Relaxed structures from a DFT study of the Σ51 (1 1 10)[1-10] symmetric tilt grain boundary in bcc Nb

They can include metastable forms and reference structures, such as a clean host or a free molecule. Learned potentials proposed many of the starting structures, and made any amorphous part.

One form of the boundary (Nb78), relaxed in r2SCAN:
78
Lattice="4.6718 0 0 0 11.7956 0 0 0 25.6185" pbc="T T T"
Nb 0.691 11.682 0.277
Nb 3.033 2.171 0.675
Nb 0.665 4.476 0.92
Nb 2.967 6.855 1.199
Nb 0.585 9.159 1.528
Nb 2.964 11.467 1.914
Nb 0.754 1.961 2.35
Nb 3.122 4.237 2.527
Nb 0.702 6.622 2.788
Nb 2.774 8.935 3.176
Nb 0.447 11.246 3.515
Nb 3.24 1.747 4.095
Nb 0.962 4.042 4.161
Nb 3.236 6.379 4.341
Nb 0.179 8.767 4.929
Nb 2.475 10.972 5.084
Nb 1.168 1.69 5.855
Nb 3.504 3.972 5.855
Nb 1.168 6.183 5.855
Nb 4.533 10.972 6.626
Nb 2.157 8.767 6.781
Nb 3.772 6.379 7.369
Nb 1.374 4.042 7.549
Nb 3.768 1.747 7.616
Nb 1.889 11.246 8.195
Nb 4.234 8.935 8.534
Nb 1.634 6.622 8.922
Nb 3.885 4.237 9.184
Nb 1.582 1.961 9.36
Nb 4.043 11.467 9.797
Nb 1.751 9.159 10.182
Nb 4.041 6.855 10.511
Nb 1.671 4.476 10.79
Nb 3.975 2.171 11.035
Nb 1.645 11.682 11.433
Nb 4.014 9.394 11.828
Nb 1.715 7.091 12.118
Nb 4.051 4.705 12.401
Nb 1.678 2.402 12.692
Nb 3.981 0.114 13.086
Nb 1.639 9.625 13.484
Nb 4.007 7.319 13.729
Nb 1.705 4.941 14.008
Nb 4.086 2.637 14.337
Nb 1.708 0.328 14.723
Nb 3.918 9.834 15.16
Nb 1.55 7.559 15.336
Nb 3.97 5.174 15.597
Nb 1.898 2.86 15.985
Nb 4.225 0.55 16.325
Nb 1.432 10.048 16.904
Nb 3.709 7.753 16.97
Nb 1.436 5.416 17.15
Nb 4.493 3.028 17.738
Nb 2.197 0.823 17.894
Nb 3.504 5.613 18.664
Nb 1.168 7.824 18.664
Nb 3.504 10.106 18.664
Nb 0.139 0.823 19.435
Nb 2.515 3.028 19.59
Nb 0.9 5.416 20.179
Nb 3.298 7.753 20.358
Nb 0.904 10.048 20.425
Nb 2.783 0.55 21.004
Nb 0.438 2.86 21.344
Nb 3.038 5.174 21.732
Nb 0.786 7.559 21.993
Nb 3.09 9.834 22.169
Nb 0.628 0.328 22.606
Nb 2.921 2.637 22.991
Nb 0.631 4.941 23.32
Nb 3.001 7.319 23.6
Nb 0.697 9.625 23.845
Nb 3.027 0.114 24.242
Nb 0.658 2.402 24.637
Nb 2.957 4.705 24.928
Nb 0.621 7.091 25.21
Nb 2.994 9.394 25.501

One form of the boundary (Nb78), relaxed in r2SCAN:
78
Lattice="4.6718 0 0 0 11.7956 0 0 0 25.6209" pbc="T T T"
Nb 1.646 5.784 0.017
Nb 3.976 8.068 0.414
Nb 1.671 10.374 0.659
Nb 4.041 0.957 0.939
Nb 1.751 3.261 1.268
Nb 4.044 5.569 1.654
Nb 1.583 7.859 2.09
Nb 3.886 10.134 2.266
Nb 1.633 0.724 2.527
Nb 4.233 3.037 2.915
Nb 1.889 5.347 3.256
Nb 3.768 7.644 3.834
Nb 1.374 9.939 3.901
Nb 3.771 0.48 4.081
Nb 2.157 2.869 4.669
Nb 4.533 5.073 4.825
Nb 1.168 0.284 5.595
Nb 1.168 7.586 5.595
Nb 3.504 9.868 5.595
Nb 2.474 5.073 6.366
Nb 0.179 2.869 6.521
Nb 3.237 0.48 7.11
Nb 0.962 9.939 7.289
Nb 3.239 7.644 7.357
Nb 0.447 5.347 7.935
Nb 2.774 3.037 8.275
Nb 0.703 0.724 8.663
Nb 3.122 10.134 8.924
Nb 0.753 7.859 9.101
Nb 2.964 5.569 9.536
Nb 0.585 3.261 9.922
Nb 2.967 0.957 10.252
Nb 0.664 10.374 10.531
Nb 3.032 8.068 10.776
Nb 0.69 5.784 11.174
Nb 2.993 3.496 11.568
Nb 0.621 1.193 11.859
Nb 2.957 10.603 12.142
Nb 0.657 8.299 12.433
Nb 3.026 6.012 12.827
Nb 0.696 3.727 13.225
Nb 3 1.421 13.47
Nb 0.631 10.838 13.749
Nb 2.921 8.535 14.078
Nb 0.628 6.226 14.464
Nb 3.089 3.936 14.9
Nb 0.786 1.661 15.077
Nb 3.038 11.071 15.338
Nb 0.438 8.758 15.726
Nb 2.783 6.448 16.066
Nb 0.904 4.151 16.644
Nb 3.298 1.857 16.712
Nb 0.901 11.315 16.891
Nb 2.515 8.927 17.479
Nb 0.138 6.722 17.635
Nb 1.168 1.928 18.406
Nb 3.504 4.209 18.406
Nb 3.504 11.512 18.406
Nb 2.197 6.722 19.176
Nb 4.493 8.927 19.332
Nb 1.435 11.315 19.92
Nb 3.71 1.857 20.099
Nb 1.432 4.151 20.167
Nb 4.225 6.448 20.745
Nb 1.897 8.758 21.086
Nb 3.969 11.071 21.473
Nb 1.55 1.661 21.734
Nb 3.919 3.936 21.911
Nb 1.708 6.226 22.347
Nb 4.087 8.535 22.733
Nb 1.705 10.838 23.062
Nb 4.007 1.421 23.341
Nb 1.64 3.727 23.586
Nb 3.982 6.012 23.984
Nb 1.679 8.299 24.379
Nb 4.051 10.603 24.67
Nb 1.715 1.193 24.952
Nb 4.014 3.496 25.243

One form of the boundary (Nb74), relaxed in r2SCAN:
74
Lattice="4.6718 0 0 0 11.7956 0 0 0 24.284" pbc="T T T"
Nb 4.263 9.63 0.118
Nb 1.962 0.227 0.674
Nb 4.329 2.622 1.06
Nb 2.005 4.895 1.271
Nb 4.33 7.146 1.439
Nb 1.97 9.405 1.733
Nb 4.299 0 2.209
Nb 1.97 2.391 2.686
Nb 4.33 4.65 2.979
Nb 2.005 6.9 3.148
Nb 4.329 9.173 3.358
Nb 1.962 11.569 3.744
Nb 4.263 2.166 4.301
Nb 2.025 4.437 4.7
Nb 4.392 6.648 4.872
Nb 2.068 8.918 4.964
Nb 4.319 11.333 5.266
Nb 1.769 1.947 5.901
Nb 4.452 4.198 6.49
Nb 2.169 6.456 6.576
Nb 4.524 8.707 6.587
Nb 2.111 11.053 6.783
Nb 3.682 1.591 7.512
Nb 2.336 4.123 8.28
Nb 0 6.375 8.28
Nb 2.336 8.632 8.28
Nb 0 10.815 8.28
Nb 0.99 1.591 9.048
Nb 2.56 11.053 9.778
Nb 2.503 6.456 9.984
Nb 0.148 8.707 9.973
Nb 0.22 4.198 10.07
Nb 2.903 1.947 10.659
Nb 0.353 11.333 11.294
Nb 2.604 8.918 11.597
Nb 0.28 6.648 11.688
Nb 2.646 4.437 11.86
Nb 0.409 2.166 12.26
Nb 2.71 11.569 12.816
Nb 0.343 9.173 13.202
Nb 2.667 6.9 13.413
Nb 0.341 4.65 13.581
Nb 2.702 2.391 13.875
Nb 0.373 0 14.351
Nb 2.702 9.405 14.828
Nb 0.341 7.146 15.121
Nb 2.667 4.895 15.29
Nb 0.343 2.622 15.5
Nb 2.71 0.227 15.886
Nb 0.409 9.63 16.443
Nb 2.646 7.359 16.842
Nb 0.28 5.147 17.014
Nb 2.604 2.878 17.106
Nb 0.353 0.463 17.408
Nb 2.903 9.849 18.043
Nb 0.22 7.598 18.632
Nb 0.148 3.088 18.729
Nb 2.503 5.34 18.718
Nb 2.56 0.743 18.925
Nb 0.99 10.205 19.654
Nb 0 0.98 20.422
Nb 2.336 3.164 20.422
Nb 0 5.421 20.422
Nb 2.336 7.673 20.422
Nb 3.682 10.205 21.19
Nb 2.111 0.743 21.92
Nb 4.524 3.088 22.115
Nb 2.169 5.34 22.126
Nb 4.452 7.598 22.212
Nb 1.769 9.849 22.801
Nb 4.319 0.463 23.436
Nb 2.068 2.878 23.739
Nb 4.392 5.147 23.83
Nb 2.025 7.359 24.002

One form of the boundary (Nb154), relaxed in r2SCAN:
154
Lattice="9.3435 0 0 0 11.7956 0 0 0 25.3688" pbc="T T T"
Nb 0.566 10.748 0.189
Nb 5.246 10.732 0.28
Nb 2.928 1.279 0.528
Nb 7.593 1.306 0.517
Nb 0.616 3.593 0.789
Nb 5.306 3.591 0.845
Nb 2.978 5.887 1.18
Nb 7.65 5.909 1.22
Nb 0.635 8.205 1.554
Nb 5.287 8.202 1.611
Nb 2.922 10.489 1.883
Nb 7.6 10.516 1.872
Nb 0.574 1.064 2.119
Nb 5.238 1.047 2.211
Nb 2.926 3.348 2.445
Nb 7.58 3.357 2.466
Nb 0.617 5.662 2.817
Nb 5.292 5.669 2.861
Nb 2.998 7.963 3.223
Nb 7.683 7.975 3.227
Nb 0.671 10.258 3.453
Nb 5.295 10.29 3.546
Nb 2.919 0.843 3.784
Nb 7.535 0.815 3.779
Nb 0.482 3.142 4.04
Nb 5.138 3.106 4.134
Nb 2.865 5.449 4.446
Nb 7.521 5.433 4.452
Nb 0.796 7.749 4.88
Nb 5.42 7.754 4.903
Nb 7.844 10.003 5.047
Nb 3.113 10.124 5.182
Nb 0.689 0.636 5.267
Nb 5.108 0.596 5.518
Nb 7.277 2.782 5.751
Nb 2.609 2.935 5.781
Nb 0.278 5.168 5.997
Nb 4.977 5.214 6.037
Nb 8.039 7.547 6.645
Nb 3.307 7.637 6.64
Nb 5.751 9.778 6.697
Nb 8.076 0.283 6.834
Nb 1.013 9.94 6.763
Nb 2.336 0.614 7.542
Nb 4.623 2.78 7.522
Nb 7.008 4.886 7.542
Nb 2.336 5.046 7.542
Nb 0.049 2.78 7.562
Nb 5.939 0.283 8.25
Nb 3.658 9.94 8.321
Nb 5.976 7.547 8.439
Nb 1.365 7.637 8.445
Nb 8.264 9.778 8.387
Nb 9.038 5.214 9.047
Nb 4.394 5.168 9.087
Nb 6.739 2.782 9.333
Nb 2.063 2.935 9.303
Nb 8.908 0.596 9.566
Nb 3.983 0.636 9.817
Nb 1.559 10.124 9.902
Nb 6.171 10.003 10.037
Nb 3.875 7.749 10.204
Nb 8.595 7.754 10.181
Nb 1.807 5.449 10.638
Nb 6.494 5.433 10.632
Nb 4.19 3.142 11.044
Nb 8.878 3.106 10.95
Nb 1.753 0.843 11.3
Nb 6.48 0.815 11.305
Nb 8.72 10.29 11.538
Nb 4.001 10.258 11.631
Nb 1.674 7.963 11.861
Nb 6.332 7.975 11.857
Nb 8.723 5.669 12.223
Nb 4.055 5.662 12.267
Nb 1.746 3.348 12.639
Nb 6.435 3.357 12.618
Nb 8.778 1.047 12.873
Nb 4.098 1.064 12.965
Nb 1.75 10.489 13.201
Nb 6.415 10.516 13.212
Nb 4.037 8.205 13.53
Nb 8.728 8.202 13.473
Nb 1.694 5.887 13.904
Nb 6.366 5.909 13.864
Nb 8.709 3.591 14.239
Nb 4.056 3.593 14.296
Nb 1.744 1.279 14.556
Nb 6.422 1.306 14.568
Nb 8.77 10.732 14.804
Nb 4.106 10.748 14.896
Nb 6.417 8.447 15.129
Nb 1.764 8.439 15.151
Nb 4.051 6.126 15.546
Nb 8.727 6.134 15.502
Nb 1.66 3.821 15.912
Nb 6.345 3.832 15.907
Nb 8.673 1.538 16.137
Nb 4.048 1.506 16.231
Nb 1.808 10.98 16.463
Nb 6.425 10.952 16.469
Nb 8.862 8.654 16.724
Nb 4.206 8.69 16.818
Nb 6.478 6.347 17.13
Nb 1.822 6.362 17.136
Nb 3.924 4.041 17.587
Nb 8.547 4.046 17.564
Nb 1.499 1.793 17.731
Nb 6.231 1.671 17.867
Nb 8.655 11.16 17.952
Nb 4.236 11.2 18.203
Nb 2.067 9.013 18.436
Nb 6.735 8.861 18.465
Nb 4.366 6.582 18.722
Nb 9.066 6.628 18.682
Nb 1.305 4.249 19.329
Nb 6.037 4.158 19.324
Nb 8.33 1.855 19.448
Nb 3.593 2.018 19.382
Nb 1.268 11.513 19.518
Nb 7.008 6.75 20.227
Nb 2.336 6.91 20.227
Nb 4.721 9.016 20.207
Nb 9.294 9.016 20.246
Nb 7.008 11.181 20.227
Nb 3.404 11.513 20.935
Nb 5.685 1.855 21.005
Nb 1.079 2.018 21.071
Nb 3.367 4.249 21.124
Nb 7.979 4.158 21.129
Nb 0.306 6.582 21.731
Nb 4.95 6.628 21.771
Nb 7.28 8.861 21.988
Nb 2.605 9.013 22.017
Nb 0.436 11.2 22.25
Nb 5.36 11.16 22.501
Nb 7.784 1.671 22.586
Nb 3.172 1.793 22.722
Nb 0.748 4.041 22.866
Nb 5.468 4.046 22.889
Nb 7.537 6.347 23.323
Nb 2.85 6.362 23.317
Nb 0.466 8.69 23.635
Nb 5.153 8.654 23.729
Nb 2.863 10.98 23.99
Nb 7.59 10.952 23.984
Nb 0.623 1.506 24.222
Nb 5.343 1.538 24.316
Nb 3.011 3.821 24.542
Nb 7.67 3.832 24.546
Nb 0.621 6.126 24.907
Nb 5.289 6.134 24.951
Nb 2.908 8.439 25.302
Nb 7.598 8.447 25.324

One form of the boundary (Nb80), relaxed in r2SCAN:
80
Lattice="4.6718 0 0 0 11.7956 0 0 0 26.2331" pbc="T T T"
Nb 3.894 11.506 0.136
Nb 1.443 1.975 0.634
Nb 3.771 4.228 0.853
Nb 1.441 6.543 0.893
Nb 3.873 8.94 1.123
Nb 1.731 11.293 1.761
Nb 3.698 1.751 2.403
Nb 1.328 4.039 2.518
Nb 3.655 6.326 2.504
Nb 1.405 8.657 2.666
Nb 4.486 10.955 3.397
Nb 1.168 1.679 4.187
Nb 3.504 3.959 4.187
Nb 1.168 6.253 4.187
Nb 3.504 8.418 4.187
Nb 2.522 10.955 4.976
Nb 0.93 8.657 5.707
Nb 1.008 4.039 5.855
Nb 3.353 6.326 5.869
Nb 3.31 1.751 5.971
Nb 0.605 11.293 6.613
Nb 3.135 8.94 7.251
Nb 3.237 4.228 7.52
Nb 0.895 6.543 7.48
Nb 0.893 1.975 7.739
Nb 3.114 11.506 8.238
Nb 0.795 9.19 8.819
Nb 3.157 6.815 9.079
Nb 0.842 4.477 9.174
Nb 3.188 2.157 9.421
Nb 0.831 11.703 9.902
Nb 3.16 9.425 10.427
Nb 0.812 7.072 10.693
Nb 3.148 4.723 10.797
Nb 0.824 2.371 11.063
Nb 3.166 0.092 11.588
Nb 0.852 9.639 12.069
Nb 3.178 7.318 12.316
Nb 0.821 4.981 12.411
Nb 3.131 2.605 12.671
Nb 0.778 0.29 13.252
Nb 3.228 9.821 13.751
Nb 3.231 5.253 14.01
Nb 0.901 7.568 13.97
Nb 0.799 2.856 14.239
Nb 2.941 0.503 14.877
Nb 0.974 10.045 15.519
Nb 1.017 5.47 15.621
Nb 3.344 7.757 15.635
Nb 3.266 3.139 15.783
Nb 0.186 0.84 16.514
Nb 1.168 3.378 17.303
Nb 3.504 5.543 17.303
Nb 1.168 7.837 17.303
Nb 3.504 10.117 17.303
Nb 2.15 0.84 18.093
Nb 3.741 3.139 18.823
Nb 1.319 5.47 18.986
Nb 3.664 7.757 18.972
Nb 1.362 10.045 19.087
Nb 4.067 0.503 19.729
Nb 1.537 2.856 20.367
Nb 3.777 5.253 20.597
Nb 1.435 7.568 20.637
Nb 3.779 9.821 20.856
Nb 1.558 0.29 21.354
Nb 3.877 2.605 21.935
Nb 1.515 4.981 22.196
Nb 3.829 7.318 22.291
Nb 1.484 9.639 22.537
Nb 3.841 0.092 23.019
Nb 1.512 2.371 23.543
Nb 3.86 4.723 23.81
Nb 1.524 7.072 23.913
Nb 3.848 9.425 24.18
Nb 1.505 11.703 24.704
Nb 3.82 2.157 25.186
Nb 1.493 4.477 25.432
Nb 3.851 6.815 25.527
Nb 1.541 9.19 25.788

The cleaved cell (Nb78, net moment 0.8 μB), relaxed in r2SCAN:
78
Lattice="4.6718 0 0 0 11.7956 0 0 0 38.6185" pbc="T T F"
Nb 4.02 10.874 6.913
Nb 1.68 8.738 7.227
Nb 4.01 6.272 7.532
Nb 1.67 3.971 7.822
Nb 4.012 1.599 8.028
Nb 1.679 11.2 8.332
Nb 4.017 8.885 8.661
Nb 1.68 6.554 8.919
Nb 4.014 4.212 9.241
Nb 1.678 1.918 9.59
Nb 4.012 11.403 9.952
Nb 1.679 9.1 10.294
Nb 4.026 6.808 10.549
Nb 1.691 4.502 10.863
Nb 4.014 2.18 11.201
Nb 1.67 11.68 11.633
Nb 4.012 9.383 11.992
Nb 1.707 7.087 12.236
Nb 4.044 4.735 12.532
Nb 1.696 2.425 12.863
Nb 4.012 0.137 13.255
Nb 1.665 9.627 13.611
Nb 4.02 7.331 13.829
Nb 1.711 4.977 14.111
Nb 4.098 2.671 14.471
Nb 1.733 0.353 14.887
Nb 3.953 9.854 15.286
Nb 1.586 7.591 15.46
Nb 3.996 5.211 15.717
Nb 1.91 2.905 16.117
Nb 4.241 0.584 16.481
Nb 1.477 10.08 17.042
Nb 3.754 7.783 17.101
Nb 1.478 5.457 17.278
Nb 4.508 3.079 17.869
Nb 2.211 0.857 18.036
Nb 3.555 5.659 18.797
Nb 1.215 7.857 18.787
Nb 3.557 10.135 18.786
Nb 0.151 0.875 19.574
Nb 2.528 3.077 19.714
Nb 0.953 5.482 20.331
Nb 3.344 7.799 20.492
Nb 0.952 10.089 20.535
Nb 2.791 0.608 21.127
Nb 0.459 2.925 21.458
Nb 3.089 5.244 21.877
Nb 0.825 7.62 22.128
Nb 3.124 9.884 22.294
Nb 0.642 0.39 22.719
Nb 2.949 2.706 23.119
Nb 0.676 5.007 23.472
Nb 3.039 7.378 23.755
Nb 0.72 9.669 23.978
Nb 3.04 0.167 24.344
Nb 0.677 2.459 24.765
Nb 3 4.779 25.094
Nb 0.666 7.142 25.381
Nb 3.034 9.434 25.623
Nb 0.707 11.714 25.957
Nb 3.026 2.22 26.354
Nb 0.67 4.558 26.671
Nb 3.009 6.883 26.995
Nb 0.689 9.163 27.313
Nb 3.028 11.472 27.644
Nb 0.689 1.969 28.036
Nb 3.022 4.27 28.328
Nb 0.687 6.592 28.666
Nb 3.021 8.896 28.943
Nb 0.684 11.166 29.273
Nb 3.025 1.698 29.659
Nb 0.692 4.051 29.952
Nb 3.028 6.384 30.284
Nb 0.69 8.573 30.542
Nb 3.011 10.869 30.713
Nb 0.687 1.397 31.027
Nb 3.03 3.897 31.361
Nb 0.698 6.045 31.705

The cleaved cell (Nb78, net moment 0.5 μB), relaxed in r2SCAN:
78
Lattice="4.6718 0 0 0 11.7956 0 0 0 38.6185" pbc="T T F"
Nb 1.688 1.455 6.775
Nb 4.035 11.128 7.112
Nb 1.697 8.671 7.422
Nb 4.025 6.362 7.706
Nb 1.685 4.012 7.911
Nb 4.026 1.792 8.189
Nb 1.693 11.269 8.546
Nb 4.032 8.941 8.811
Nb 1.696 6.615 9.14
Nb 4.033 4.322 9.455
Nb 1.69 1.989 9.799
Nb 4.02 11.477 10.182
Nb 1.689 9.194 10.449
Nb 4.043 6.899 10.765
Nb 1.709 4.578 11.068
Nb 4.025 2.261 11.454
Nb 1.674 11.743 11.865
Nb 4.016 9.445 12.179
Nb 1.714 7.148 12.439
Nb 4.053 4.806 12.734
Nb 1.706 2.493 13.054
Nb 4.015 0.179 13.469
Nb 1.665 9.675 13.798
Nb 4.014 7.387 14.032
Nb 1.708 5.028 14.328
Nb 4.106 2.72 14.691
Nb 1.736 0.396 15.089
Nb 3.944 9.89 15.491
Nb 1.567 7.636 15.663
Nb 3.977 5.255 15.928
Nb 1.917 2.942 16.34
Nb 4.249 0.613 16.686
Nb 3.726 7.816 17.304
Nb 1.455 10.11 17.255
Nb 1.442 5.49 17.485
Nb 4.518 3.097 18.082
Nb 2.218 0.882 18.24
Nb 3.515 5.682 18.998
Nb 1.181 7.88 19
Nb 3.526 10.157 19.003
Nb 0.157 0.884 19.776
Nb 2.54 3.093 19.925
Nb 0.912 5.477 20.523
Nb 3.313 7.813 20.7
Nb 0.924 10.106 20.757
Nb 2.8 0.612 21.34
Nb 0.465 2.92 21.681
Nb 3.059 5.243 22.078
Nb 0.799 7.625 22.326
Nb 3.103 9.893 22.513
Nb 0.639 0.386 22.937
Nb 2.949 2.701 23.326
Nb 0.662 5.012 23.66
Nb 3.015 7.379 23.954
Nb 0.698 9.678 24.186
Nb 3.023 0.172 24.586
Nb 0.668 2.442 24.95
Nb 2.983 4.744 25.269
Nb 0.642 7.137 25.568
Nb 3.002 9.424 25.834
Nb 0.676 11.66 26.211
Nb 3.006 2.158 26.602
Nb 0.642 4.51 26.861
Nb 2.975 6.821 27.165
Nb 0.647 9.09 27.504
Nb 2.99 11.408 27.934
Nb 0.649 1.854 28.196
Nb 2.983 4.151 28.5
Nb 0.645 6.493 28.846
Nb 2.977 8.786 29.112
Nb 0.636 11.078 29.527
Nb 2.977 1.567 29.86
Nb 0.65 3.828 30.08
Nb 2.983 6.182 30.42
Nb 0.637 8.433 30.708
Nb 2.954 10.563 30.902
Nb 2.988 3.77 31.569
Nb 0.65 5.696 31.844
